Relaxed structures from a DFT study of interstitial Cr in SiC (P63mc)

They can include metastable forms and reference structures, such as a clean host or a free molecule. Learned potentials proposed many of the starting structures, and made any amorphous part.

A periodic cell (C48CrSi48, charge -3, atomic moments summing to 0.6 μB), relaxed in r2SCAN:
97
Lattice="0 0 10.0772 9.2335 5.3309 0 0 10.6619 0" pbc="T T T"
C 9.219 5.345 1.835
C 1.538 7.987 1.834
C 3.09 10.677 1.829
C 1.534 2.674 1.87
C 4.62 2.677 1.872
C 3.076 5.329 1.874
C 6.144 5.341 1.87
C 4.616 8 1.87
C 7.686 8.008 1.873
C 6.16 10.671 1.873
C 9.228 10.658 1.87
C 7.69 13.333 1.866
Si 3.074 1.779 2.498
Si 1.533 4.444 2.514
Si 4.613 4.449 2.517
Si 7.693 4.451 2.498
Si 3.068 7.114 2.502
Si 6.148 7.115 2.514
Si 9.227 7.108 2.502
Si 1.538 9.78 2.468
Si 4.61 9.782 2.498
Si 7.69 9.779 2.516
Si 6.156 12.447 2.515
Si 9.232 12.446 2.497
C 1.566 9.795 4.246
C 3.091 1.808 4.382
C 1.529 4.433 4.403
C 7.65 4.448 4.376
C 4.608 4.451 4.404
C 3.067 7.093 4.386
C 6.135 7.117 4.403
C 9.208 7.121 4.386
C 4.64 9.784 4.383
C 7.689 9.775 4.403
C 9.207 12.409 4.375
C 6.163 12.453 4.405
Si 1.532 2.637 5.032
Si 4.624 2.678 5.035
Si 3.065 5.327 5.035
Si 6.14 5.346 5.036
Si 9.151 5.345 5.028
Si 1.498 7.934 5.024
Si 4.582 8.017 5.03
Si 7.677 8 5.034
Si 3.124 10.702 5
Si 6.162 10.675 5.034
Si 9.23 10.653 5.036
Si 7.725 13.353 5.038
Cr 1.531 9.775 6.245
C 1.536 2.683 6.909
C 4.638 2.694 6.917
C 3.077 5.305 6.915
C 6.124 5.351 6.917
C 4.622 7.998 6.907
C 7.664 8.02 6.915
C 9.227 10.636 6.917
C 6.184 10.678 6.916
C 7.672 13.322 6.919
C 9.104 5.42 6.974
C 1.546 7.852 6.977
C 3.212 10.745 6.958
Si 3.087 3.542 7.531
Si 6.159 3.581 7.536
Si 1.54 6.189 7.544
Si 4.588 6.228 7.532
Si 7.663 6.246 7.545
Si 6.142 8.911 7.529
Si 9.219 8.868 7.533
Si 4.647 11.575 7.538
Si 7.713 11.55 7.535
Si 9.207 14.205 7.53
Si 1.547 0.92 7.556
Si 3.105 8.885 7.56
C 1.543 0.902 9.442
C 3.084 3.548 9.436
C 6.163 3.575 9.438
C 1.537 6.184 9.445
C 4.599 6.23 9.436
C 7.658 6.246 9.445
C 3.085 8.892 9.443
C 6.146 8.904 9.435
C 9.227 8.875 9.436
C 4.654 11.58 9.44
C 7.71 11.557 9.438
C 9.226 14.218 9.428
Si 9.219 5.346 10.025
Si 1.539 7.987 10.024
Si 3.096 10.68 10.026
Si 1.538 2.664 10.063
Si 4.63 2.675 10.062
Si 0.004 5.321 10.061
Si 3.07 5.325 10.062
Si 6.143 5.351 10.06
Si 4.608 8.008 10.063
Si 7.678 8.005 10.061
Si 6.163 10.68 10.062
Si 7.701 13.339 10.058

A periodic cell (C92CrSi92, charge +2, atomic moments summing to 1.6 μB), relaxed in r2SCAN:
185
Lattice="1.5389 7.9964 10.0772 10.7724 7.9964 0 -9.2335 10.6619 0" pbc="T T T"
Si -0.004 5.336 0
Si 3.078 5.335 0.001
Si -1.544 7.992 0.002
Si 1.535 7.992 0.007
Si 4.617 7.992 0.003
Si 7.694 7.997 0
Si -3.077 10.657 0.001
Si -0.005 10.653 0.005
Si 3.072 10.653 0.004
Si -1.534 13.326 -0.001
Si 1.535 13.316 0
Si 0 15.994 0.001
C 9.136 10.716 1.846
C -4.538 13.373 1.847
C 3.075 15.883 1.847
C 1.526 2.662 1.913
C -0.006 5.332 1.892
C 3.076 5.328 1.892
C -4.623 7.994 1.89
C -1.544 7.994 1.891
C 1.536 7.992 1.894
C 4.616 7.994 1.891
C 7.699 8.001 1.891
C -6.163 10.653 1.91
C -3.081 10.66 1.891
C -0.005 10.654 1.891
C 3.069 10.654 1.891
C 6.135 10.659 1.887
C -1.524 13.329 1.888
C 1.535 13.306 1.888
C 4.616 13.305 1.887
C 7.677 13.337 1.885
C -3.067 16.004 1.886
C 0.006 15.995 1.891
C 1.559 18.671 1.926
Si 10.6 9.896 2.441
Si -5.998 12.527 2.432
Si 3.1 17.562 2.443
Si -1.563 4.484 2.521
Si 1.533 4.464 2.535
Si -3.082 7.11 2.521
Si -0.004 7.113 2.522
Si 3.076 7.111 2.522
Si 6.156 7.113 2.522
Si -4.602 9.758 2.536
Si -1.538 9.767 2.522
Si 1.534 9.768 2.524
Si 4.604 9.769 2.524
Si 7.648 9.771 2.523
Si -3.04 12.434 2.519
Si 0.002 12.425 2.523
Si 3.075 12.425 2.526
Si 6.151 12.43 2.524
Si -4.6 15.139 2.519
Si -1.537 15.105 2.522
Si 1.515 15.063 2.524
Si 4.638 15.061 2.524
Si -0.012 17.765 2.538
Cr 3.091 19.551 3.315
C 1.538 4.464 4.421
C -0.001 7.112 4.416
C 3.078 7.112 4.416
C -4.598 9.76 4.421
C -1.535 9.771 4.416
C 1.538 9.772 4.419
C 4.615 9.772 4.418
C 7.69 9.772 4.413
C -6.15 12.441 4.424
C -3.08 12.435 4.41
C -0.002 12.436 4.417
C 3.076 12.434 4.42
C 6.154 12.437 4.418
C 9.231 12.441 4.412
C -4.62 15.104 4.411
C -1.543 15.102 4.414
C 1.536 15.1 4.415
C 4.617 15.098 4.415
C 7.697 15.101 4.415
C 3.08 17.748 4.422
C -3.083 17.769 4.415
C -0.016 17.761 4.421
C 1.521 20.447 4.419
Si -0.01 5.346 5.046
Si -1.538 7.997 5.042
Si 1.538 7.998 5.042
Si 4.614 7.999 5.041
Si -3.062 10.659 5.043
Si 0.002 10.659 5.043
Si 3.076 10.658 5.042
Si 6.148 10.663 5.043
Si 9.21 10.674 5.046
Si -4.598 13.337 5.045
Si -1.537 13.328 5.04
Si 1.537 13.318 5.044
Si 4.614 13.318 5.044
Si 7.689 13.329 5.042
Si -6.149 16.007 5.045
Si -3.076 15.994 5.042
Si -0.008 15.98 5.046
Si 6.163 15.975 5.047
Si -1.554 18.658 5.046
Si 3.077 15.964 5.05
Si 1.487 18.628 5.078
Si 4.677 18.613 5.094
Si 3.068 21.395 5.09
C 1.541 7.999 6.932
C -3.081 10.659 6.926
C -0.001 10.662 6.933
C 3.078 10.663 6.932
C 6.157 10.661 6.932
C -4.62 13.322 6.923
C -1.544 13.327 6.925
C 1.537 13.326 6.931
C 4.617 13.326 6.931
C 7.698 13.329 6.926
C 10.773 13.33 6.931
C -6.156 15.993 6.932
C -3.082 15.992 6.928
C -0.004 15.989 6.93
C 3.076 15.991 6.93
C 6.156 15.988 6.931
C 9.235 15.994 6.93
C -4.618 18.659 6.931
C -1.542 18.657 6.93
C 1.534 18.654 6.941
C 4.614 18.652 6.948
C 0.004 21.322 6.925
C 3.074 21.323 6.943
Si 0.001 8.884 7.558
Si 3.078 8.887 7.555
Si -1.545 11.552 7.551
Si 1.539 11.551 7.557
Si 4.616 11.55 7.557
Si 7.697 11.556 7.55
Si -3.079 14.217 7.557
Si -0.004 14.211 7.56
Si 3.077 14.209 7.562
Si 6.158 14.211 7.561
Si 9.234 14.22 7.56
Si -7.696 16.887 7.559
Si -4.616 16.884 7.557
Si -1.543 16.878 7.561
Si 1.533 16.869 7.568
Si 4.618 16.865 7.572
Si 7.696 16.878 7.561
Si -3.08 19.545 7.557
Si -0.01 19.547 7.567
Si 3.071 19.541 7.569
Si 6.162 19.545 7.566
Si 1.531 22.221 7.568
Si 4.622 22.212 7.558
C -1.557 11.557 9.44
C -3.087 14.215 9.45
C -1.524 22.219 9.44
C 4.615 22.194 9.442
C 3.081 8.889 9.457
C 1.537 11.551 9.459
C 4.618 11.551 9.458
C -0.005 14.213 9.454
C 3.076 14.213 9.455
C 6.157 14.213 9.455
C 9.238 14.219 9.454
C -4.619 16.881 9.457
C -1.543 16.879 9.455
C 1.536 16.875 9.457
C 4.614 16.874 9.459
C 7.694 16.879 9.454
C 10.776 16.884 9.462
C -3.078 19.547 9.458
C -0.002 19.546 9.457
C 3.072 19.539 9.455
C 6.148 19.54 9.454
C 1.542 22.213 9.457
C 3.081 24.882 9.461
Si -0.024 10.677 10.035
Si -3.056 21.336 10.035
Si 4.616 23.963 10.037
Si 1.549 8.005 10.071
Si 3.078 10.661 10.064
Si -1.548 13.331 10.072
Si 7.7 13.333 10.073
Si -3.079 15.989 10.076
Si -4.62 18.661 10.064
Si 7.686 18.654 10.075
Si 6.155 21.313 10.076

A periodic cell (C92CrSi92), relaxed in r2SCAN:
185
Lattice="1.5389 7.9964 10.0772 10.7724 7.9964 0 -9.2335 10.6619 0" pbc="T T T"
Si 1.538 2.658 0.022
Si -0.002 5.331 0.006
Si 3.077 5.331 0.006
Si -4.617 7.996 0.003
Si -1.54 7.995 0.001
Si 1.537 7.993 0.001
Si 4.614 7.995 0
Si 7.693 7.996 0.003
Si -6.162 10.665 0.021
Si -3.076 10.661 0.003
Si 0.001 15.99 0.001
Si 1.545 18.661 0.02
C 9.156 10.707 1.846
C -4.539 13.372 1.848
C 3.078 15.901 1.845
C 1.538 2.668 1.927
C -0.003 5.335 1.894
C 3.081 5.334 1.893
C -4.618 7.995 1.891
C -1.541 7.995 1.89
C 1.537 7.995 1.89
C 4.614 7.997 1.89
C 7.692 7.999 1.891
C -6.154 10.66 1.926
C -3.073 10.66 1.891
C -0.001 10.655 1.886
C 3.072 10.657 1.885
C 6.139 10.659 1.884
C -1.522 13.328 1.885
C 1.539 13.308 1.882
C 4.62 13.309 1.883
C 7.683 13.337 1.887
C -3.066 16.006 1.887
C 0.001 15.987 1.889
C 1.536 18.655 1.925
Si -1.556 4.472 2.523
Si 1.539 4.451 2.538
Si -3.081 7.112 2.521
Si -0.001 7.111 2.523
Si 3.077 7.11 2.523
Si 6.156 7.115 2.523
Si -4.611 9.769 2.536
Si -1.537 9.77 2.521
Si 1.536 9.77 2.52
Si 4.607 9.772 2.52
Si 7.661 9.773 2.522
Si 10.616 9.862 2.496
Si -3.043 12.437 2.52
Si 0.006 12.428 2.518
Si 3.078 12.429 2.519
Si 6.154 12.431 2.52
Si -6 12.528 2.496
Si -4.599 15.134 2.523
Si -1.536 15.104 2.521
Si 1.523 15.07 2.52
Si 4.633 15.072 2.521
Si 3.078 17.589 2.496
Si -0.007 17.764 2.536
Cr 3.078 19.545 3.347
C 1.538 4.454 4.422
C -0.002 7.111 4.417
C 3.077 7.11 4.417
C -4.608 9.765 4.419
C -1.538 9.771 4.415
C 1.537 9.771 4.415
C 4.61 9.773 4.416
C 7.679 9.777 4.415
C -3.063 12.44 4.411
C 0.002 12.432 4.414
C 3.078 12.432 4.416
C 6.154 12.434 4.415
C 9.223 12.448 4.415
C -6.08 12.48 4.429
C -4.606 15.114 4.415
C -1.539 15.102 4.414
C 1.534 15.085 4.414
C 4.619 15.086 4.414
C 7.693 15.104 4.415
C 3.076 17.679 4.43
C -3.081 17.774 4.417
C -0.014 17.761 4.42
C 1.46 20.475 4.428
Si -0.005 5.334 5.041
Si -1.542 7.997 5.04
Si 1.537 7.996 5.042
Si 4.614 7.998 5.042
Si -3.076 10.662 5.037
Si -0.001 10.658 5.04
Si 3.074 10.657 5.042
Si 6.147 10.661 5.043
Si 9.214 10.672 5.044
Si -4.595 13.337 5.043
Si -1.532 13.327 5.038
Si 1.538 13.316 5.042
Si 4.617 13.317 5.043
Si 7.689 13.331 5.04
Si -6.151 15.995 5.041
Si -3.073 15.999 5.042
Si 0 15.985 5.04
Si 3.077 15.966 5.047
Si 6.153 15.987 5.039
Si 1.524 18.648 5.041
Si 4.627 18.648 5.04
Si -1.544 18.662 5.041
Si 3.075 21.335 5.038
C 1.538 7.995 6.932
C -3.081 10.661 6.923
C -0.003 10.66 6.931
C 3.075 10.659 6.932
C 6.152 10.661 6.934
C -4.604 13.33 6.927
C -1.536 13.329 6.925
C 1.539 13.321 6.931
C 4.615 13.322 6.932
C 7.691 13.33 6.926
C 10.77 13.327 6.929
C -6.154 15.991 6.931
C -3.074 15.996 6.931
C 0.002 15.989 6.928
C 3.077 15.978 6.934
C 6.152 15.99 6.927
C 9.232 15.992 6.929
C -4.618 18.659 6.932
C -1.54 18.66 6.93
C 1.54 18.657 6.924
C 4.612 18.657 6.923
C -0.008 21.329 6.93
C 3.076 21.317 6.919
Si 3.076 19.543 7.547
Si 4.621 22.202 7.545
Si -0.002 8.881 7.561
Si 3.076 8.883 7.565
Si 1.538 11.547 7.563
Si 4.613 11.548 7.564
Si -1.547 11.553 7.55
Si 7.695 11.556 7.555
Si -3.074 14.219 7.56
Si 0.001 14.213 7.559
Si 3.077 14.208 7.565
Si 6.153 14.215 7.559
Si 9.232 14.216 7.559
Si -7.696 16.88 7.56
Si -4.614 16.882 7.561
Si -1.535 16.882 7.56
Si 1.541 16.877 7.556
Si 4.613 16.877 7.555
Si 7.691 16.88 7.556
Si -3.079 19.544 7.563
Si 6.154 19.547 7.551
Si -0.001 19.55 7.555
Si 1.537 22.21 7.553
C -1.554 11.557 9.438
C 3.075 19.541 9.446
C 6.152 19.542 9.447
C -1.527 22.22 9.442
C 1.543 22.211 9.449
C 4.617 22.195 9.434
C 3.077 8.885 9.464
C 1.538 11.548 9.461
C 4.615 11.548 9.462
C -3.079 14.218 9.453
C -0.001 14.214 9.455
C 3.077 14.21 9.459
C 6.155 14.214 9.455
C 9.236 14.217 9.454
C -4.617 16.883 9.459
C -1.539 16.881 9.455
C 1.538 16.878 9.452
C 4.615 16.878 9.451
C 7.693 16.879 9.452
C 10.773 16.881 9.46
C -3.079 19.546 9.461
C 0 19.546 9.451
C 3.079 24.879 9.458
Si -0.021 10.672 10.047
Si -3.059 21.335 10.049
Si 4.617 23.965 10.044
Si -1.544 13.33 10.075
Si 7.698 13.332 10.076
Si 1.538 18.655 10.074
Si 4.613 18.655 10.072
Si 7.687 18.656 10.072
Si 0.006 21.324 10.072
Si 3.078 21.315 10.069
Si 6.156 21.316 10.07

A periodic cell (C92CrSi92, charge -1, atomic moments summing to 2.1 μB), relaxed in r2SCAN:
185
Lattice="1.5389 7.9964 10.0772 10.7724 7.9964 0 -9.2335 10.6619 0" pbc="T T T"
Si -4.613 7.998 -0.001
Si 7.687 8.002 0.003
Si 10.771 8.002 0.007
Si 0 10.654 0.001
Si 3.076 10.654 0.002
Si -1.539 13.329 0.003
Si 4.622 13.323 0.013
C 1.541 2.657 1.87
C -0.007 5.335 1.869
C 3.085 5.335 1.868
C -4.614 7.993 1.887
C -1.542 7.997 1.88
C 1.538 7.997 1.874
C 4.624 8 1.876
C 7.696 8.002 1.891
C -6.153 10.658 1.881
C -3.078 10.66 1.883
C -0.003 10.657 1.889
C 3.081 10.658 1.89
C 6.158 10.664 1.886
C 9.233 10.663 1.879
C -4.614 13.325 1.873
C -1.541 13.324 1.891
C 1.538 13.322 1.888
C 4.62 13.324 1.896
C 7.691 13.328 1.88
C -3.075 15.994 1.882
C -0.002 15.993 1.886
C 3.081 15.993 1.886
C 1.54 18.658 1.889
Si -1.542 4.442 2.509
Si 1.539 4.442 2.488
Si -3.076 7.106 2.519
Si -0.001 7.112 2.508
Si 3.081 7.117 2.497
Si 6.158 7.108 2.516
Si -4.615 9.77 2.518
Si -1.541 9.772 2.52
Si 1.539 9.771 2.519
Si 4.621 9.774 2.519
Si 7.698 9.776 2.523
Si 10.77 9.771 2.509
Si -6.148 12.434 2.507
Si -3.079 12.437 2.518
Si -0.001 12.435 2.519
Si 3.077 12.435 2.519
Si 6.158 12.438 2.523
Si -4.607 15.1 2.5
Si -1.538 15.103 2.518
Si 1.539 15.103 2.512
Si 4.618 15.104 2.52
Si 0 17.769 2.519
Si 3.08 17.77 2.518
C 1.57 4.437 4.314
C -0.013 7.138 4.395
C 3.094 7.145 4.382
C -4.61 9.762 4.411
C -1.544 9.78 4.412
C 1.538 9.769 4.412
C 4.624 9.782 4.411
C 7.702 9.778 4.415
C -6.128 12.406 4.394
C -3.079 12.438 4.411
C 0.001 12.437 4.412
C 3.075 12.437 4.412
C 6.15 12.44 4.414
C 9.204 12.437 4.395
C -4.571 15.094 4.385
C -1.527 15.1 4.411
C 1.543 15.101 4.41
C 4.618 15.102 4.414
C 7.695 15.102 4.412
C -3.074 17.77 4.412
C -0.003 17.76 4.413
C 3.08 17.764 4.413
C 1.523 20.406 4.395
Si -0.099 5.389 5.036
Si -1.548 8.006 5.045
Si 1.539 7.984 5.037
Si 4.627 8.008 5.038
Si -3.08 10.664 5.037
Si 0 10.66 5.035
Si 3.077 10.659 5.035
Si 6.162 10.666 5.038
Si 9.252 10.671 5.044
Si -4.62 13.329 5.037
Si -1.54 13.324 5.034
Si 1.538 13.325 5.035
Si 4.613 13.326 5.036
Si 7.683 13.33 5.045
Si -3.059 15.991 5.039
Si 0.004 15.987 5.036
Si 3.08 15.989 5.038
Si 6.159 15.987 5.039
Si -6.045 16.051 4.967
Si 1.536 18.642 5.043
Si 4.625 18.64 5.044
Si -1.535 18.662 5.037
Si 3.082 21.206 5.008
Cr -7.665 15.12 6.267
C 1.535 8.031 6.922
C -3.081 10.662 6.924
C -0.006 10.669 6.923
C 3.079 10.666 6.922
C 6.155 10.667 6.925
C -4.587 13.307 6.923
C -1.534 13.325 6.922
C 1.536 13.326 6.923
C 4.607 13.327 6.922
C 7.663 13.332 6.928
C -6.06 16.04 6.935
C -3.06 15.992 6.926
C 0.002 15.983 6.923
C 3.077 15.984 6.926
C 6.155 15.987 6.926
C 9.212 16.017 6.93
C 1.53 18.63 6.928
C 4.624 18.631 6.93
C -4.607 18.672 6.925
C -1.536 18.656 6.925
C -0.014 21.316 6.925
C 10.645 13.411 6.976
C 3.097 21.19 6.964
Si 1.484 6.291 7.609
Si -0.014 8.893 7.555
Si 3.082 8.89 7.551
Si 1.536 11.549 7.551
Si -1.544 11.552 7.551
Si 4.616 11.552 7.55
Si 7.694 11.559 7.554
Si -3.068 14.216 7.553
Si -0.003 14.211 7.551
Si 3.074 14.211 7.552
Si 6.143 14.215 7.552
Si 9.191 14.239 7.572
Si -4.593 16.894 7.563
Si -1.531 16.88 7.553
Si 1.535 16.867 7.553
Si 4.621 16.869 7.554
Si 7.687 16.89 7.555
Si 0.005 19.543 7.554
Si 3.075 19.507 7.569
Si 6.155 19.535 7.555
Si -3.072 19.553 7.552
Si 4.667 22.136 7.617
Si 1.502 22.207 7.581
C 3.08 8.882 9.446
C 1.538 11.55 9.445
C -1.542 11.551 9.447
C 4.617 11.551 9.444
C -0.005 14.215 9.443
C 3.074 14.213 9.444
C 6.15 14.218 9.444
C -1.535 16.882 9.448
C 1.536 16.874 9.448
C 4.617 16.875 9.448
C 7.689 16.889 9.45
C -3.073 19.55 9.447
C -1.536 22.218 9.45
C -3.079 14.216 9.451
C 9.21 14.234 9.467
C -4.602 16.888 9.458
C 10.769 16.882 9.452
C 0.004 19.547 9.452
C 3.077 19.524 9.466
C 6.152 19.546 9.454
C 1.534 22.212 9.465
C 4.626 22.206 9.482
C 3.075 24.888 9.477
Si -0.002 10.662 10.07
Si 3.079 10.658 10.065
Si -1.542 13.327 10.071
Si 1.533 13.328 10.066
Si 4.617 13.329 10.064
Si 7.691 13.335 10.075
Si -0.001 15.991 10.071
Si 3.076 15.991 10.068
Si 6.157 15.993 10.069
Si -4.611 18.658 10.073
Si -1.536 18.659 10.072
Si 7.691 18.661 10.074
Si -3.073 21.326 10.066
Si 3.073 21.313 10.071
Si 1.525 23.995 10.068
Si 4.622 23.994 10.07

A periodic cell (C92CrSi92, charge +1, atomic moments summing to 0.8 μB), relaxed in r2SCAN:
185
Lattice="1.5389 7.9964 10.0772 10.7724 7.9964 0 -9.2335 10.6619 0" pbc="T T T"
Si 1.537 2.659 -0.001
Si -0.001 5.331 0.003
Si 3.077 5.332 0.002
Si -4.615 7.996 0.001
Si -1.539 7.994 0.003
Si 1.538 7.994 0.003
Si 4.615 7.995 0.001
Si 7.691 7.996 0.001
Si -6.161 10.663 0
Si -3.077 10.66 0.003
Si -0.001 10.658 0
Si -1.534 13.327 -0.001
Si -0.002 15.991 0.001
C 1.538 2.674 1.908
C -0.003 5.334 1.893
C 3.079 5.334 1.892
C -4.618 7.995 1.891
C -1.54 7.995 1.891
C 1.537 7.996 1.891
C 4.615 7.996 1.89
C 7.692 7.998 1.891
C -6.15 10.657 1.908
C -3.074 10.66 1.892
C -0.002 10.655 1.888
C 3.072 10.659 1.887
C 6.14 10.659 1.885
C 9.154 10.708 1.853
C -1.523 13.328 1.887
C 1.537 13.309 1.884
C 4.622 13.31 1.886
C 7.684 13.338 1.888
C -4.538 13.372 1.853
C 3.077 15.9 1.851
C -3.068 16.004 1.888
C -0.001 15.987 1.89
C 1.53 18.652 1.907
Si -1.556 4.477 2.522
Si 1.539 4.459 2.532
Si -3.078 7.112 2.523
Si 0 7.113 2.524
Si 3.076 7.113 2.523
Si 6.153 7.114 2.522
Si -4.604 9.765 2.531
Si -1.535 9.769 2.523
Si 1.537 9.772 2.52
Si 4.606 9.772 2.519
Si 7.656 9.77 2.522
Si 10.62 9.86 2.454
Si -3.039 12.434 2.522
Si 0.005 12.427 2.52
Si 3.079 12.43 2.519
Si 6.155 12.431 2.52
Si -6.005 12.526 2.454
Si -4.601 15.139 2.523
Si -1.539 15.103 2.523
Si 1.518 15.068 2.521
Si 4.637 15.07 2.521
Si 3.076 17.592 2.454
Si -0.015 17.76 2.531
Cr 3.077 19.545 3.303
C 1.538 4.459 4.419
C -0.004 7.111 4.418
C 3.077 7.111 4.417
C -4.604 9.763 4.417
C -1.537 9.772 4.416
C 1.537 9.772 4.415
C 4.614 9.773 4.414
C 7.688 9.775 4.414
C -3.073 12.439 4.412
C 0.001 12.435 4.414
C 3.077 12.434 4.414
C 6.154 12.437 4.415
C 9.228 12.441 4.414
C -6.126 12.454 4.442
C -4.612 15.107 4.415
C -1.54 15.101 4.416
C 1.537 15.095 4.413
C 4.616 15.096 4.413
C 7.694 15.102 4.416
C 3.076 17.733 4.441
C -3.081 17.771 4.417
C -0.017 17.759 4.418
C 1.508 20.449 4.44
Si -0.008 5.34 5.043
Si -1.541 7.997 5.042
Si 1.537 7.997 5.039
Si 4.614 7.999 5.04
Si -3.069 10.661 5.041
Si 0.001 10.659 5.04
Si 3.075 10.659 5.039
Si 6.148 10.663 5.041
Si 9.219 10.669 5.046
Si -4.601 13.334 5.046
Si -1.534 13.326 5.041
Si 1.539 13.318 5.042
Si 4.614 13.319 5.042
Si 7.689 13.329 5.042
Si -6.149 16.002 5.043
Si -3.074 15.996 5.043
Si -0.003 15.981 5.044
Si 3.076 15.973 5.048
Si 6.157 15.981 5.044
Si -1.551 18.66 5.044
Si 1.494 18.631 5.07
Si 4.658 18.631 5.069
Si 3.076 21.371 5.067
C 1.538 7.995 6.929
C -3.079 10.66 6.925
C -0.002 10.661 6.93
C 3.076 10.659 6.929
C 6.154 10.662 6.931
C -4.61 13.327 6.926
C -1.537 13.329 6.926
C 1.538 13.323 6.93
C 4.615 13.324 6.93
C 7.692 13.33 6.927
C 10.769 13.328 6.93
C -6.153 15.992 6.931
C -3.075 15.994 6.93
C 0 15.989 6.93
C 3.077 15.986 6.93
C 6.154 15.989 6.929
C 9.231 15.993 6.929
C -4.618 18.659 6.929
C -1.541 18.659 6.931
C 1.534 18.654 6.939
C 4.618 18.654 6.938
C -0.003 21.325 6.928
C 3.076 21.324 6.936
Si -0.002 8.882 7.557
Si 3.076 8.883 7.557
Si 1.539 11.548 7.558
Si 4.612 11.549 7.558
Si -1.544 11.553 7.552
Si 7.694 11.555 7.554
Si -3.073 14.218 7.56
Si 0.001 14.213 7.562
Si 3.076 14.21 7.563
Si 6.152 14.213 7.561
Si 9.23 14.217 7.56
Si -7.696 16.881 7.557
Si -4.613 16.883 7.558
Si -1.537 16.881 7.561
Si 1.538 16.873 7.565
Si 4.615 16.872 7.564
Si 7.692 16.88 7.559
Si -3.08 19.546 7.559
Si -0.006 19.549 7.564
Si 3.076 19.543 7.559
Si 6.16 19.547 7.561
Si 1.534 22.215 7.562
Si 4.623 22.208 7.554
C -1.552 11.557 9.441
C 3.075 19.542 9.45
C -1.527 22.219 9.443
C 4.619 22.197 9.441
C 3.077 8.883 9.457
C 1.537 11.548 9.457
C 4.616 11.548 9.458
C -3.079 14.217 9.454
C 0 14.214 9.456
C 3.076 14.213 9.457
C 6.154 14.214 9.456
C 9.235 14.217 9.454
C -4.617 16.881 9.457
C -1.539 16.881 9.456
C 1.538 16.878 9.456
C 4.615 16.878 9.455
C 7.693 16.88 9.454
C 10.772 16.881 9.457
C -3.079 19.547 9.458
C -0.002 19.547 9.456
C 6.154 19.544 9.451
C 1.541 22.212 9.454
C 3.078 24.876 9.456
Si -0.02 10.672 10.042
Si -3.059 21.334 10.043
Si 4.617 23.966 10.041
Si 1.542 7.997 10.076
Si -1.542 13.33 10.075
Si 7.697 13.332 10.076
Si 4.614 18.655 10.076
Si 7.689 18.656 10.074
Si 3.077 21.316 10.073
Si 6.158 21.317 10.074
